Relaxed surfaces of CuNbO3 (C2/m)

Miller indices refer to the conventional cell with roughly a = 9.6 Å, b = 8.5 Å, c = 6.8 Å, beta = 90.6°. A slab's termination, or an adsorbate's site, needn't be the most stable one. Unless it was free, the lattice is the bulk crystal's, which may come from another functional.

A (111) slab (20 Cu, 20 Nb and 60 O atoms), relaxed in r2SCAN with the first 24 atoms held:
100
Lattice="6.4067 0 0 -0.7441 9.3018 0 0 0 38.538" pbc="T T F"
O 0.234 1.084 16.627
Cu 4.159 4.331 16.609
O 4.806 2.767 17.293
Cu 0.137 8.822 17.311
O 4.122 0.344 17.851
Nb 0.466 2.809 17.89
O 0.841 7.286 17.901
O 2.181 2.299 18.418
O 0.309 4.517 18.625
Cu 4.123 8.095 18.559
Nb 3.942 1.9 19.184
O 4.756 6.457 19.176
O 5.988 1.778 19.362
Nb 0.395 6.335 19.354
O 4.028 3.718 19.913
Cu 0.213 0.14 19.979
O 2.155 5.937 20.12
O 3.496 0.95 20.637
Nb 3.871 5.427 20.648
O 0.215 7.892 20.687
O 5.937 5.468 21.245
Cu 3.455 8.715 21.227
Cu 0.178 3.905 21.929
O 4.103 7.152 21.911
O 0.783 2.556 8.279
Cu 1.351 0.822 8.531
O 1.26 8.428 8.729
O 0.866 5.468 9.119
O 4.319 1.261 9.317
Nb 0.808 3.65 9.698
Cu 4.556 9.027 9.66
Nb 1.03 7.181 9.993
O 5.375 7.353 9.955
O 5.011 4.457 10.321
O 2.538 3.428 10.353
Nb 4.253 2.488 10.649
O 2.837 6.614 10.673
O -0.121 2.487 10.988
Cu 0.712 0.841 11.155
Nb 4.541 6.089 11.224
O 0.91 8.577 11.497
O 0.23 6.123 11.861
O 3.846 1.67 12.213
Cu 4.734 0.074 12.287
O 4.76 7.734 12.628
Cu 0.864 4.61 12.7
O 4.115 5.285 13.023
Nb 0.418 7.764 13.238
O 1.496 3.075 13.405
O 2.131 7.198 13.731
Cu 4.807 3.727 13.847
O 1.02 0.164 14.009
Nb 3.902 6.814 14.455
O 5.464 2.117 14.593
O -0.466 6.683 14.675
Nb 1.101 1.982 14.764
O 3.965 8.626 15.246
Cu 0.15 5.068 15.352
O 2.866 1.57 15.518
O 3.484 5.814 15.883
Nb 4.578 1.031 16.019
O 0.907 3.533 16.094
O 3.43 4.702 22.444
Nb -0.241 7.205 22.519
O 0.853 2.422 22.655
O 1.471 6.666 23.02
Cu 4.187 3.168 23.186
O -0.372 8.912 23.292
Nb 3.236 6.254 23.774
O 4.803 1.552 23.863
O 5.279 6.118 23.945
Nb 0.434 1.422 24.083
O 3.317 8.072 24.529
Cu 5.936 4.508 24.691
O 2.205 1.037 24.807
O 2.841 5.16 25.133
Nb 3.919 0.472 25.3
O 0.222 2.951 25.515
Cu 3.473 3.626 25.838
O 5.983 0.502 25.91
O 0.49 6.565 26.325
Cu -0.397 8.162 26.251
O 4.106 2.112 26.677
O 2.682 8.96 27.041
Nb 6.203 2.146 27.314
Cu 3.624 7.395 27.383
O 4.458 5.749 27.55
O 1.5 1.621 27.865
Nb 0.084 5.748 27.889
O 5.733 3.779 28.217
O 1.799 4.808 28.185
Nb 3.307 1.055 28.545
O 5.368 0.882 28.583
Nb 3.529 4.586 28.84
Cu 5.444 8.511 28.878
O 0.018 6.975 29.221
O 3.471 2.768 29.419
O 2.332 9.109 29.809
Cu 2.986 7.413 30.007
O 3.554 5.679 30.259

A (311) slab (16 Cu, 16 Nb and 48 O atoms), relaxed in r2SCAN:
80
Lattice="9.3315 0 0 -0.9894 10.8448 0 0 0 25.2686" pbc="T T F"
O 6.131 6.419 7.064
Cu 4.365 6.838 7.302
O 1.142 9.724 7.302
O 1.163 2.46 7.369
O 2.639 7.293 7.373
Cu 8.712 2.801 7.528
O 6.94 3.13 7.698
O -0.396 7.426 7.991
Nb 1.42 8.334 8.26
O 4.056 3.296 8.363
Nb 7.276 6.776 8.417
Nb 2.29 2.617 8.765
Nb 5.825 3.658 9.008
O 7.459 5.107 9.401
O 3.025 9.236 9.365
Cu -0.167 4.381 9.625
Cu 4.635 8.326 9.555
O 2.572 0.96 9.66
O 6.394 7.722 9.783
O 1.518 3.755 9.939
O 7.713 0.019 10.062
Cu 3.436 6.073 10.131
O 5.112 5.245 10.212
O 1.725 6.773 10.179
O 0.574 9.133 10.237
O 6.16 2.48 10.34
Cu 8.312 10.036 10.251
Nb 2.382 10.417 10.723
O 5 0.272 11.174
O 8.337 6.823 11.342
Nb 6.91 0.915 11.398
Nb 6.493 6.101 11.378
Nb 0.742 7.531 11.558
O 8.326 2.064 12.134
O 2.382 8.836 12.085
Cu 3.997 7.967 12.218
O 2.276 0.326 12.33
Cu 0.594 1.121 12.257
O 6.94 4.582 12.374
O 5.548 7.102 12.519
O 2.794 3.742 12.749
O 1.402 6.263 12.895
O 6.066 10.518 12.939
Cu 7.748 9.724 13.012
Cu 4.345 2.878 13.051
O 0.016 8.781 13.135
O 5.96 2.008 13.184
Nb 7.6 3.313 13.71
O 0.005 4.022 13.927
Nb 1.849 4.743 13.89
Nb 1.432 9.93 13.871
O 3.342 10.573 14.095
Nb 5.96 0.428 14.546
O 2.182 8.364 14.928
Cu 0.03 0.809 15.017
O 7.768 1.712 15.032
O 6.617 4.072 15.089
Cu 4.906 4.772 15.138
O 3.23 5.599 15.057
O 0.629 10.825 15.207
O 6.824 7.09 15.329
O 1.948 3.123 15.486
Cu 8.509 6.463 15.644
O 5.77 9.885 15.608
Cu 3.707 2.519 15.714
O 5.317 1.609 15.904
O 0.883 5.738 15.868
Nb 2.518 7.187 16.26
Nb 6.052 8.228 16.503
Nb 1.066 4.069 16.852
O 4.286 7.548 16.905
Nb 6.922 2.511 17.009
O 8.738 3.419 17.278
O 1.402 7.715 17.571
Cu -0.37 8.044 17.741
O 5.703 3.552 17.896
O 7.179 8.385 17.9
O 7.2 1.121 17.967
Cu 3.977 4.007 17.967
O 2.211 4.425 18.205

A (100) slab (12 Cu, 12 Nb and 36 O atoms), relaxed in r2SCAN:
60
Lattice="6.7462 0 0 0 8.5485 0 0 0 31.4133" pbc="T T F"
O 4.092 0 7.46
Cu 5.922 0 7.513
O 1.006 0 7.555
Nb 2.58 0 8.451
O 2.661 1.53 9.598
O 2.661 7.018 9.598
O 5.188 2.705 10.14
O 5.188 5.844 10.14
Nb 3.611 2.435 10.99
Cu 0.042 2.93 10.965
Cu 0.042 5.618 10.965
Nb 3.611 6.113 10.99
O 1.689 2.895 11.796
O 1.689 5.654 11.796
O 3.805 4.274 11.927
O 4.08 1.273 12.295
O 4.08 7.275 12.295
O 6.653 0 12.642
Cu 5.426 4.274 12.856
Nb 1.758 4.274 13.214
Nb 5.044 0 13.455
Cu 1.41 0 13.628
O 0.12 4.274 13.96
O 2.688 2.92 14.408
O 2.688 5.628 14.408
O 2.999 0 14.524
O 5.151 1.461 14.806
O 5.151 7.088 14.806
Cu 0 1.35 15.707
Nb 3.373 1.785 15.707
Nb 3.373 6.763 15.707
Cu 0 7.198 15.707
O 1.595 1.461 16.608
O 1.595 7.088 16.608
O 3.747 0 16.89
O 4.058 2.92 17.006
O 4.058 5.628 17.006
O 6.627 4.274 17.453
Cu 5.336 0 17.785
Nb 1.702 0 17.959
Nb 4.988 4.274 18.199
Cu 1.32 4.274 18.558
O 0.094 0 18.771
O 2.666 1.273 19.119
O 2.666 7.275 19.119
O 2.941 4.274 19.486
O 5.057 2.895 19.618
O 5.057 5.654 19.618
Nb 3.135 2.435 20.424
Cu 6.704 2.93 20.448
Cu 6.704 5.618 20.448
Nb 3.135 6.113 20.424
O 1.558 2.705 21.273
O 1.558 5.844 21.273
O 4.085 1.53 21.816
O 4.085 7.018 21.816
Nb 4.166 0 22.962
Cu 0.824 0 23.9
O 5.74 0 23.858
O 2.654 0 23.953
